Relaxed structures from a DFT study of these cases:
- Mg on In's site with added H near the interface of amorphous Al2O3 on amorphous In3GaZn2O8
- Mg on In's site near the interface of amorphous Al2O3 on amorphous In3GaZn2O8

They can include metastable forms and reference structures, such as a clean host or a free molecule. Learned potentials proposed many of the starting structures, and made any amorphous part.

A periodic cell (Al52Ga10In29MgO158Zn20, charge +1), relaxed in r2SCAN:
270
Lattice="11 0 0 0 11 0 0 0 26.1985" pbc="T T T"
O 0.361 10.124 0.208
In 8.299 3.505 0.322
O 7.53 9.458 0.261
In 2.542 3.766 0.618
O 5.575 7.122 0.627
Zn 6.886 0.204 0.841
Zn 3.561 0.376 0.774
O 9.242 5.184 1.012
Ga 5.738 5.233 1.06
In 3.497 7.463 1.106
In 9.394 9.154 1.112
O 5.961 3.181 1.164
O 1.346 7.774 1.185
O 3.856 5.22 1.427
In 0.092 6.08 1.418
Zn 0.043 2.479 1.584
O 9.177 2.26 1.714
O 3.28 9.708 1.738
O 3.295 2.067 1.922
Zn 1.341 9.746 1.96
O 1.04 4.004 2.282
O 9.415 7.517 2.435
O 5.838 0.111 2.482
O 0.857 0.84 2.554
O 8.836 10.557 2.592
Zn 8.45 5.735 2.697
In 5.321 2.137 2.818
O 6.517 5.623 2.79
O 3.954 7.297 3.175
Zn 4.12 5.208 3.414
Ga 10.329 0.148 3.487
Ga 2.329 1.577 3.466
Zn 8.861 2.761 3.525
O 0.56 6.551 3.622
O 0.23 9.484 3.635
In 4.29 9.504 3.566
O 7.157 1.997 3.953
O 9.424 4.533 4.031
Ga 10.175 7.763 4.133
O 4.707 3.553 4.244
In 7.263 10.72 4.176
O 3.545 0.418 4.288
In 0.638 4.475 4.312
Zn 2.311 7.162 4.272
O 6.129 8.951 4.293
O 10.037 1.53 4.619
In 6.404 6.902 4.58
O 2.65 5.327 4.815
O 1.775 2.606 4.897
O 8.522 7.151 5.045
O 2.93 8.76 5.222
Zn 1.16 9.529 5.379
O 8.82 10.184 5.61
In 6.332 2.898 5.65
O 6.838 5.025 5.757
O 10.834 8.135 5.908
O 6.341 0.541 6.004
Zn 4.308 0.544 6.056
In 3.175 3.909 6.144
In 8.965 5.034 6.073
O 0.114 4.886 6.31
O 5.105 6.909 6.276
In 9.172 1.061 6.482
Zn 1.191 1.637 6.522
O 4.528 2.418 6.652
O 8.159 2.982 6.77
In 8.863 8.431 6.869
O 1.132 10.712 6.866
Zn 0.396 6.609 7.072
In 3.871 8.298 7.113
Zn 5.83 5.511 7.362
O 10.635 2.068 7.493
O 4.288 10.338 7.611
O 2.118 2.902 7.721
O 9.373 6.457 7.673
O 1.778 7.808 7.877
O 7.134 8.75 7.997
In 6.429 10.781 8.007
O 4.166 4.769 8.139
Ga 0.925 9.507 8.227
O 8.365 0.588 8.382
In 3.998 2.61 8.725
O 10.166 9.197 8.793
O 5.943 1.745 8.929
In 7.775 2.792 8.869
O 6.804 4.867 8.937
In 0.384 3.09 9.118
O 4.33 8.067 9.222
Zn 8.632 5.628 9.257
O 9.438 3.879 9.693
Zn 2.327 7.522 9.824
O 1.807 9.701 9.85
In 6.527 8.19 9.934
In 3.942 10.15 9.878
O 3.244 1.128 9.991
In 9.27 0.08 10.171
In 4.797 5.26 10.154
O 6.066 10.244 10.18
O 10.843 1.384 10.346
Ga 10.158 8.071 10.33
O 1.876 3.791 10.368
O 8.5 7.23 10.398
O 0.546 6.933 10.575
Zn 1.479 0.475 10.663
O 4.648 3.27 10.761
Zn 5.958 1.613 10.927
O 7.955 1.673 10.876
O 3.218 6.388 11.121
O 5.985 6.593 11.21
O 9.871 9.536 11.511
Ga 2.991 2.771 11.562
In 9.255 2.945 11.847
In 1.446 5.372 11.839
O 3.779 9.562 12.006
Zn 7.835 6.378 12.105
O 2.084 1.33 12.305
Mg 4.47 7.537 12.28
O 10.885 3.999 12.376
O 7.95 4.52 12.537
O 5.299 1.201 12.689
O 6.131 8.582 12.718
O 2.89 4.103 12.85
Zn 5.442 10.322 12.867
O 10.016 1.399 13.29
Ga 9.91 8.975 13.288
O 8.657 7.595 13.434
Ga 0.838 1.409 13.613
In 2.477 9.367 13.624
O 0.606 8.345 13.705
O 0.913 5.652 14.001
O 3.498 7.498 13.966
Al 10.969 4.203 14.111
Ga 5.863 2.09 14.184
O 5.682 3.931 14.175
Al 7.542 4.224 14.232
Zn 3.906 4.679 14.261
O 7.68 2.417 14.434
O 1.34 10.899 14.53
In 7.101 8.452 14.579
O 6.335 10.437 14.64
O 0.922 2.863 14.735
O 9.409 9.928 14.809
O 9.428 4.501 14.928
Al 0.727 7.071 14.938
In 9.119 1.083 15.199
O 7.273 5.707 15.322
O 3.065 9.361 15.702
O 10.174 7.239 15.827
Al 3.642 7.614 15.811
O 5.214 1.575 15.888
O 4.05 5.748 15.899
Al 8.971 5.924 15.92
O 5.615 7.668 15.951
O 1.914 6.868 16.194
Al 1.81 10.498 16.24
Al 6.106 0.063 16.264
O 2.964 3.511 16.32
Al 9.748 8.951 16.291
Al 5.774 5.843 16.392
Al 1.219 2.637 16.505
O 8.058 8.489 16.61
O 10.364 2.053 16.685
Al 2.357 5.177 16.686
O 7.785 0.403 16.764
O 2.023 1.114 16.864
Al 4.509 2.867 16.938
O 0.275 9.695 16.923
O 0.604 4.306 17.054
O 5.733 4.164 17.204
Al 9.769 3.553 17.44
O 5.478 9.849 17.379
O 8.871 5.123 17.49
Al 6.526 8.278 17.487
O 8.027 2.859 17.859
O 3.849 7.742 17.854
O 6.623 6.398 17.961
Al 7.257 4.436 18.114
O 2.576 10.239 18.206
Al 7.895 1.198 18.343
Al 4.077 9.395 18.342
O 4.193 2.002 18.426
O 2.522 5.305 18.44
Al 2.52 1.112 18.695
Al 0.817 9.608 18.665
O 1.405 2.561 18.796
Al 2.7 6.962 18.937
Al 1.095 4.366 19.086
O 6.455 0.586 19.185
O 10.171 3.483 19.232
O 1.307 7.986 19.155
O 6.812 8.552 19.242
O 10.136 9.086 19.282
O 9.311 0.863 19.363
Al 10.87 1.837 19.546
O 0.015 5.736 19.494
O 0.776 0.197 19.561
Al 7.199 6.819 19.685
Al 5.046 1.538 19.942
O 7.488 4.741 19.873
Al 10.651 7.436 19.922
Al 9.411 5.036 20.023
O 8.905 6.812 20.057
O 4.516 9.37 20.141
Al 6.363 9.993 20.304
Al 9.458 10.341 20.277
O 3.337 0.877 20.39
O 3.422 6.789 20.534
O 5.875 2.848 20.933
O 1.838 4.301 20.881
O 5.915 6.404 20.862
O 7.953 10.206 21.097
O 0.42 1.902 21.283
Al 6.096 4.655 21.303
Al 4.803 7.775 21.289
O 5.54 0.371 21.409
Al 0.931 0.188 21.466
Al 3.771 10.485 21.493
Al 2.933 5.496 21.617
O 0.143 7.43 21.637
O 2.059 9.829 21.562
O 9.763 4.663 21.728
O 10.395 10.397 21.75
O 6.149 8.78 21.967
Al 1.376 3.091 22.081
O 4.347 4.576 22.195
Al 6.418 1.714 22.261
Al 1.694 8.159 22.405
Al 0.132 5.762 22.567
O 3.617 8.277 22.588
O 8.11 2.163 22.695
Al 7.551 9.511 22.667
O 7.146 4.792 22.816
O 1.91 6.317 22.788
Al 8.709 3.893 22.921
O 2.767 2.392 22.977
O 0.685 4.065 23.318
O 3.947 10.896 23.323
Al 10.453 9.989 23.45
O 0.982 0.418 23.452
Al 4.117 3.405 23.514
O 8.983 8.868 23.487
O 7.019 10.989 23.642
O 5.559 2.373 23.685
Al 2.62 0.866 23.888
O 0.74 8.8 23.882
O 10.089 5.962 23.971
O 5.004 6.405 24.081
Al 8.343 1.232 24.239
Al 6.549 5.719 24.235
Al 4.118 7.861 24.213
Al 5.365 10.747 24.383
Al 9.282 7.382 24.483
O 9.786 0.286 24.579
O 9.283 3.488 24.566
O 7.567 7.069 24.841
O 5.359 9.045 24.831
Al 10.986 4.047 24.917
O 3.989 3.394 25.294
Al 0.475 0.691 25.36
O 2.801 8.034 25.358
O 2.303 0.734 25.574
Al 5.659 2.583 25.606
O 6.569 4.561 25.576
O 7.424 1.752 25.663
Al 1.01 8.442 25.651
O 5.155 0.742 25.845
O 0.364 2.435 25.82
Al 6.542 8.166 25.827
O 10.241 7.834 25.886
O 1.028 5.023 25.986

A periodic cell (Al52Ga10In29MgO158Zn20, net moment 1 μB), relaxed in r2SCAN:
270
Lattice="11 0 0 0 11 0 0 0 26.1985" pbc="T T T"
O 7.538 9.475 0.248
O 0.333 10.069 0.211
In 8.241 3.519 0.397
In 2.554 3.754 0.65
O 5.545 7.162 0.627
Zn 6.934 0.237 0.821
Zn 3.589 0.347 0.776
O 9.216 5.187 1.019
Ga 5.731 5.272 1.057
In 3.469 7.462 1.109
In 9.395 9.116 1.088
O 5.969 3.193 1.156
O 1.316 7.734 1.162
O 3.852 5.225 1.423
In 0.085 6.031 1.424
Zn 0.049 2.419 1.629
O 9.18 2.245 1.711
O 3.271 9.683 1.745
O 3.289 2.043 1.913
Zn 1.335 9.723 1.964
O 1.034 3.982 2.275
O 5.852 0.116 2.439
O 9.447 7.497 2.412
O 0.865 0.795 2.574
O 8.852 10.53 2.575
Zn 8.451 5.739 2.725
In 5.328 2.125 2.804
O 6.519 5.641 2.771
O 3.94 7.276 3.171
Zn 4.135 5.204 3.428
Ga 10.32 0.1 3.524
Ga 2.34 1.554 3.478
Zn 8.872 2.748 3.531
O 0.574 6.517 3.617
O 0.242 9.447 3.636
In 4.288 9.476 3.575
O 7.164 1.988 3.941
O 9.44 4.522 4.026
Ga 10.198 7.74 4.122
O 4.719 3.54 4.208
O 6.151 8.94 4.236
In 7.267 10.717 4.159
O 3.572 0.404 4.277
In 0.652 4.443 4.325
Zn 2.315 7.135 4.294
O 10.049 1.528 4.603
In 6.413 6.901 4.596
O 2.66 5.303 4.83
O 1.782 2.593 4.893
O 8.543 7.146 5.015
O 2.942 8.741 5.213
Zn 1.174 9.506 5.385
In 6.327 2.909 5.63
O 8.865 10.191 5.563
O 6.852 5.024 5.72
O 10.854 8.107 5.9
O 6.352 0.523 5.987
Zn 4.316 0.55 6.059
In 8.967 5.017 6.073
In 3.153 3.923 6.213
O 0.12 4.861 6.318
O 5.122 6.923 6.27
In 9.17 1.075 6.475
Zn 1.203 1.598 6.527
O 4.537 2.423 6.637
O 8.143 2.981 6.761
In 8.892 8.435 6.841
O 1.212 10.669 6.873
Zn 0.4 6.587 7.081
In 3.884 8.29 7.114
Zn 5.846 5.502 7.358
O 10.64 1.984 7.524
O 4.301 10.333 7.607
O 2.138 2.858 7.735
O 9.376 6.454 7.658
O 1.791 7.783 7.879
O 7.154 8.751 7.941
In 6.434 10.78 7.998
O 4.17 4.756 8.14
Ga 0.955 9.492 8.237
O 8.361 0.57 8.371
In 4.01 2.604 8.732
O 10.188 9.19 8.789
O 5.95 1.732 8.929
In 7.775 2.796 8.863
O 6.824 4.871 8.963
In 0.399 3.05 9.093
O 4.367 8.055 9.211
Zn 8.657 5.615 9.251
O 9.456 3.865 9.688
Zn 2.316 7.5 9.822
In 6.533 8.154 9.853
O 1.833 9.68 9.863
In 3.97 10.134 9.873
O 3.274 1.109 10.007
In 9.285 0.079 10.148
In 4.816 5.264 10.143
O 6.095 10.206 10.176
Ga 10.162 8.064 10.328
O 10.852 1.378 10.389
O 1.869 3.764 10.375
O 8.501 7.229 10.382
O 0.532 6.913 10.592
Zn 1.501 0.471 10.663
O 4.662 3.275 10.762
Zn 5.968 1.623 10.93
O 7.965 1.67 10.869
O 3.222 6.378 11.109
O 5.991 6.625 11.224
O 9.874 9.534 11.504
Ga 3.006 2.769 11.568
In 9.28 2.936 11.822
In 1.46 5.345 11.835
O 3.8 9.567 12.02
Zn 7.839 6.36 12.079
O 2.107 1.317 12.316
Mg 4.439 7.519 12.271
O 10.882 4 12.397
O 7.976 4.517 12.553
O 5.315 1.208 12.698
O 6.078 8.567 12.786
O 2.893 4.09 12.854
Zn 5.421 10.332 12.894
O 10.021 1.39 13.295
Ga 9.906 8.98 13.278
O 8.63 7.614 13.407
Ga 0.846 1.411 13.606
In 2.471 9.37 13.627
O 0.597 8.35 13.71
O 0.914 5.648 14.017
O 3.477 7.502 13.963
Al 10.974 4.199 14.126
Ga 5.867 2.106 14.187
O 5.693 3.946 14.192
Al 7.553 4.225 14.241
Zn 3.9 4.673 14.257
O 7.683 2.421 14.455
O 1.334 10.9 14.536
In 7.124 8.451 14.614
O 6.331 10.424 14.645
O 0.918 2.853 14.742
O 9.393 9.915 14.811
Al 0.73 7.073 14.938
O 9.439 4.487 14.974
In 9.131 1.083 15.198
O 7.287 5.713 15.334
O 3.071 9.367 15.71
O 10.171 7.242 15.826
Al 3.637 7.617 15.801
O 5.214 1.577 15.89
O 4.046 5.752 15.897
Al 8.978 5.924 15.944
O 5.615 7.668 15.954
O 1.911 6.877 16.202
Al 1.815 10.503 16.24
Al 6.105 0.065 16.266
O 2.967 3.513 16.325
Al 9.751 8.953 16.298
Al 5.77 5.843 16.388
Al 1.225 2.636 16.505
O 8.062 8.487 16.634
O 10.37 2.042 16.695
Al 2.359 5.182 16.683
O 7.787 0.401 16.758
O 2.035 1.118 16.866
Al 4.509 2.868 16.941
O 0.278 9.701 16.922
O 0.608 4.308 17.042
O 5.729 4.167 17.203
Al 9.77 3.555 17.413
O 5.477 9.85 17.38
O 8.875 5.134 17.518
Al 6.517 8.274 17.495
O 8.024 2.868 17.839
O 3.851 7.741 17.863
O 6.614 6.399 17.963
Al 7.249 4.44 18.115
O 2.576 10.248 18.215
Al 7.894 1.207 18.331
Al 4.071 9.396 18.338
O 4.199 2.014 18.436
O 2.523 5.306 18.44
Al 2.527 1.124 18.699
Al 0.819 9.617 18.664
O 1.412 2.569 18.796
Al 2.695 6.964 18.942
Al 1.086 4.373 19.076
O 6.452 0.601 19.168
O 10.178 3.487 19.201
O 1.307 7.998 19.157
O 6.797 8.552 19.247
O 10.132 9.094 19.269
O 9.308 0.873 19.351
O 0.012 5.754 19.448
Al 10.868 1.845 19.534
O 0.769 0.205 19.557
Al 7.188 6.818 19.69
O 7.477 4.75 19.87
Al 10.643 7.442 19.908
Al 5.055 1.558 19.96
Al 9.41 5.043 19.966
O 8.898 6.817 20.037
O 4.506 9.378 20.138
Al 6.352 10.009 20.291
Al 9.453 10.351 20.263
O 3.327 0.899 20.396
O 3.401 6.794 20.549
O 1.812 4.319 20.897
O 5.902 6.411 20.868
O 5.883 2.855 20.961
O 7.944 10.221 21.074
O 0.414 1.907 21.274
Al 6.103 4.657 21.319
Al 4.794 7.786 21.296
O 5.541 0.387 21.389
Al 0.927 0.194 21.461
Al 3.767 10.504 21.48
O 9.806 4.646 21.646
Al 2.911 5.508 21.642
O 0.124 7.439 21.624
O 2.054 9.834 21.551
O 10.385 10.408 21.74
O 6.134 8.805 21.973
Al 1.343 3.103 22.087
O 4.331 4.589 22.208
Al 6.47 1.701 22.298
Al 1.671 8.162 22.394
Al 0.08 5.766 22.536
O 3.593 8.274 22.589
O 8.135 2.288 22.69
Al 7.524 9.582 22.662
O 7.149 4.859 22.83
O 1.857 6.309 22.809
O 2.735 2.415 23.003
Al 8.779 4.079 22.976
O 0.614 4.051 23.337
O 3.952 10.917 23.298
O 0.983 0.419 23.438
Al 10.419 10.002 23.438
Al 4.108 3.41 23.516
O 8.944 8.903 23.48
O 7.002 0.088 23.578
O 5.554 2.396 23.688
O 9.8 5.897 23.788
Al 2.619 0.862 23.881
O 0.711 8.806 23.866
O 4.961 6.427 24.093
Al 6.512 5.759 24.24
Al 4.102 7.899 24.217
Al 8.491 1.48 24.26
Al 9.209 7.384 24.432
Al 5.379 10.797 24.357
O 9.798 0.319 24.575
O 9.307 3.36 24.601
O 7.511 7.113 24.848
O 5.346 9.092 24.822
Al 0.036 3.853 24.968
O 3.975 3.392 25.3
Al 0.499 0.609 25.366
O 2.779 8.045 25.354
O 2.32 0.623 25.56
Al 5.653 2.586 25.598
O 6.56 4.601 25.579
Al 0.984 8.408 25.631
O 7.426 1.782 25.661
O 5.156 0.762 25.834
O 10.225 7.774 25.813
Al 6.511 8.211 25.834
O 0.424 2.333 25.864
O 0.988 4.955 25.972

A periodic cell (Al52Ga10In29MgO158Zn20, charge +1), relaxed in r2SCAN:
270
Lattice="11 0 0 0 11 0 0 0 26.1985" pbc="T T T"
O 0.351 10.124 0.202
In 8.28 3.517 0.327
O 7.52 9.468 0.251
In 2.527 3.762 0.621
O 5.56 7.125 0.627
Zn 6.91 0.227 0.843
Zn 3.569 0.386 0.782
O 9.238 5.189 0.998
Ga 5.72 5.235 1.065
In 3.482 7.464 1.103
In 9.39 9.164 1.084
O 5.947 3.192 1.17
O 1.337 7.777 1.179
O 3.839 5.221 1.432
In 0.088 6.08 1.409
Zn 0.027 2.478 1.594
O 9.16 2.268 1.71
O 3.271 9.71 1.728
O 3.278 2.077 1.932
Zn 1.334 9.755 1.951
O 1.028 4.004 2.283
O 9.414 7.522 2.396
O 5.83 0.147 2.459
O 8.816 10.582 2.544
O 0.847 0.831 2.553
Zn 8.446 5.75 2.682
In 5.299 2.158 2.83
O 6.517 5.62 2.783
O 3.932 7.295 3.173
Zn 4.065 5.215 3.422
Ga 10.299 0.146 3.47
Ga 2.307 1.577 3.475
Zn 8.826 2.777 3.51
O 0.55 6.548 3.612
O 0.201 9.48 3.609
In 4.269 9.502 3.555
O 7.129 2.021 3.977
O 9.412 4.539 4.023
Ga 10.171 7.766 4.09
In 7.242 10.735 4.138
O 6.132 8.961 4.214
O 3.554 0.429 4.27
O 4.684 3.578 4.26
In 0.622 4.472 4.315
Zn 2.297 7.161 4.286
In 6.372 6.916 4.536
O 10.044 1.562 4.579
O 2.611 5.321 4.836
O 1.745 2.605 4.906
O 8.509 7.146 4.983
O 2.876 8.798 5.194
Zn 1.109 9.555 5.36
O 8.866 10.188 5.494
In 6.303 2.943 5.668
O 6.824 5.063 5.811
O 10.814 8.123 5.888
Zn 4.334 0.502 6.029
O 6.366 0.501 6.009
In 3.16 3.877 6.148
In 8.946 5.038 6.054
O 5.011 6.975 6.15
O 0.088 4.877 6.324
In 9.186 1.041 6.409
Zn 1.113 1.661 6.547
O 4.521 2.356 6.625
O 8.122 2.969 6.757
In 8.848 8.427 6.76
O 1.044 10.723 6.857
Zn 0.369 6.607 7.057
In 3.819 8.32 7.077
Zn 5.799 5.701 7.34
O 10.526 2.092 7.564
O 4.282 10.335 7.633
O 9.306 6.461 7.659
O 2.136 2.841 7.751
O 7.122 8.748 7.827
O 1.743 7.817 7.869
O 4.211 4.693 8.006
In 6.439 10.758 8.004
Ga 0.922 9.526 8.22
O 8.441 0.433 8.342
In 4.063 2.557 8.683
In 8.076 2.517 8.812
O 6.08 1.792 8.924
O 10.197 9.202 8.869
In 0.431 3.114 9.1
O 6.488 5.882 9.21
O 4.312 7.973 9.184
Zn 8.586 5.647 9.257
O 9.369 3.92 9.688
In 6.558 8.017 9.695
Zn 2.283 7.595 9.831
O 1.852 9.732 9.822
In 3.998 10.101 9.889
O 3.383 1.128 10.047
In 4.543 5.361 9.98
O 6.107 10.08 10.148
In 9.403 0.009 10.155
O 10.909 1.405 10.343
O 1.904 3.856 10.367
O 8.572 7.225 10.441
Ga 10.209 8.069 10.39
O 0.586 6.929 10.638
Zn 1.572 0.519 10.651
O 4.678 3.388 10.676
O 8.055 1.597 10.858
Zn 6.027 1.766 10.906
O 3.232 6.441 11.14
Ga 3.059 2.819 11.548
O 9.957 9.54 11.567
O 6.179 7.228 11.773
In 9.257 2.913 11.89
In 1.457 5.368 11.881
O 3.767 9.55 12.026
Zn 8.103 6.385 12.167
O 2.133 1.381 12.306
O 10.861 4.021 12.388
Mg 4.253 7.576 12.366
O 7.948 4.538 12.526
O 5.394 1.264 12.632
O 2.935 4.132 12.84
O 6.088 8.343 12.771
Zn 5.438 10.347 12.766
O 10.051 1.384 13.293
Ga 9.966 9.047 13.352
O 8.727 7.657 13.481
Ga 0.875 1.45 13.605
In 2.489 9.445 13.688
O 0.637 8.395 13.768
O 0.905 5.681 14.012
O 3.387 7.526 14.039
Al 10.966 4.231 14.123
Ga 5.893 2.13 14.153
O 5.705 3.963 14.21
Al 7.556 4.26 14.238
Zn 3.883 4.628 14.327
O 7.719 2.44 14.392
O 6.277 10.285 14.571
O 1.354 10.962 14.572
O 0.923 2.896 14.735
In 7.154 8.368 14.656
O 9.421 4.534 14.921
O 9.421 9.955 14.874
Al 0.764 7.097 14.969
In 9.144 1.103 15.209
O 7.295 5.765 15.319
O 5.224 1.545 15.827
O 3.075 9.397 15.762
O 4.048 5.761 15.926
O 10.198 7.252 15.863
Al 3.623 7.631 15.86
Al 8.996 5.939 15.952
O 5.613 7.664 15.974
Al 6.095 0.005 16.18
O 2.991 3.515 16.299
O 1.909 6.868 16.257
Al 9.766 8.959 16.348
Al 1.817 10.526 16.289
Al 5.775 5.839 16.4
Al 1.222 2.651 16.497
O 7.753 0.407 16.717
O 10.374 2.064 16.683
Al 2.372 5.178 16.717
O 8.073 8.478 16.661
O 2.034 1.146 16.892
Al 4.532 2.838 16.915
O 0.289 9.716 16.957
O 0.625 4.305 17.066
O 5.754 4.145 17.177
O 5.487 9.85 17.372
Al 9.77 3.54 17.468
O 8.872 5.109 17.497
Al 6.517 8.272 17.515
O 8.028 2.845 17.857
O 3.854 7.756 17.875
O 6.617 6.384 17.972
Al 7.257 4.422 18.123
O 2.576 10.264 18.235
Al 7.879 1.175 18.319
Al 4.079 9.416 18.346
O 4.215 1.999 18.416
O 2.542 5.299 18.468
Al 2.531 1.136 18.719
Al 0.827 9.616 18.7
O 1.409 2.569 18.838
Al 2.705 6.966 18.955
Al 1.107 4.37 19.114
O 6.458 0.574 19.188
O 10.164 3.477 19.246
O 1.314 7.991 19.176
O 9.307 0.851 19.338
O 6.802 8.542 19.26
O 10.137 9.082 19.287
O 0.013 5.736 19.484
O 0.765 0.202 19.591
Al 10.865 1.836 19.567
Al 7.197 6.808 19.699
Al 5.059 1.538 19.946
O 7.488 4.738 19.878
Al 10.652 7.433 19.932
Al 9.414 5.037 20.028
O 8.905 6.809 20.058
O 4.514 9.379 20.145
Al 6.361 9.993 20.316
Al 9.458 10.344 20.279
O 3.348 0.894 20.395
O 3.423 6.792 20.552
O 5.877 2.848 20.939
O 1.83 4.315 20.905
O 5.913 6.402 20.874
O 7.954 10.208 21.098
O 0.404 1.909 21.305
Al 6.09 4.652 21.316
Al 4.805 7.78 21.299
O 5.542 0.373 21.412
Al 0.919 0.196 21.495
Al 3.768 10.493 21.499
Al 2.932 5.506 21.643
O 0.141 7.428 21.644
O 2.055 9.841 21.566
O 9.772 4.664 21.726
O 10.383 10.401 21.762
O 6.148 8.787 21.974
Al 1.367 3.097 22.096
O 4.345 4.576 22.203
Al 6.423 1.709 22.272
Al 1.688 8.164 22.408
Al 0.131 5.768 22.58
O 3.614 8.293 22.588
O 8.113 2.18 22.685
Al 7.546 9.529 22.674
O 7.147 4.803 22.822
O 1.909 6.326 22.814
Al 8.714 3.911 22.924
O 2.761 2.396 22.984
O 0.679 4.069 23.333
O 3.949 10.906 23.326
O 0.982 0.425 23.46
Al 4.113 3.406 23.519
O 8.97 8.871 23.495
Al 10.437 9.987 23.46
O 7.018 0.017 23.636
O 5.558 2.383 23.688
Al 2.622 0.87 23.899
O 0.735 8.808 23.88
O 10.048 5.944 23.962
O 4.996 6.418 24.072
Al 8.363 1.282 24.243
Al 6.538 5.727 24.237
Al 4.113 7.875 24.212
Al 5.369 10.76 24.387
Al 9.265 7.377 24.481
O 9.783 0.296 24.583
O 9.279 3.449 24.565
O 5.355 9.056 24.83
Al 10.978 4.03 24.929
O 7.554 7.073 24.851
O 3.979 3.397 25.297
Al 0.476 0.691 25.363
O 2.796 8.042 25.355
O 2.301 0.732 25.582
Al 5.65 2.588 25.61
O 6.554 4.567 25.576
Al 1.005 8.443 25.646
O 7.417 1.764 25.666
O 5.149 0.755 25.843
O 0.366 2.432 25.831
Al 6.53 8.174 25.831
O 10.241 7.832 25.868
O 1.018 5.022 25.983
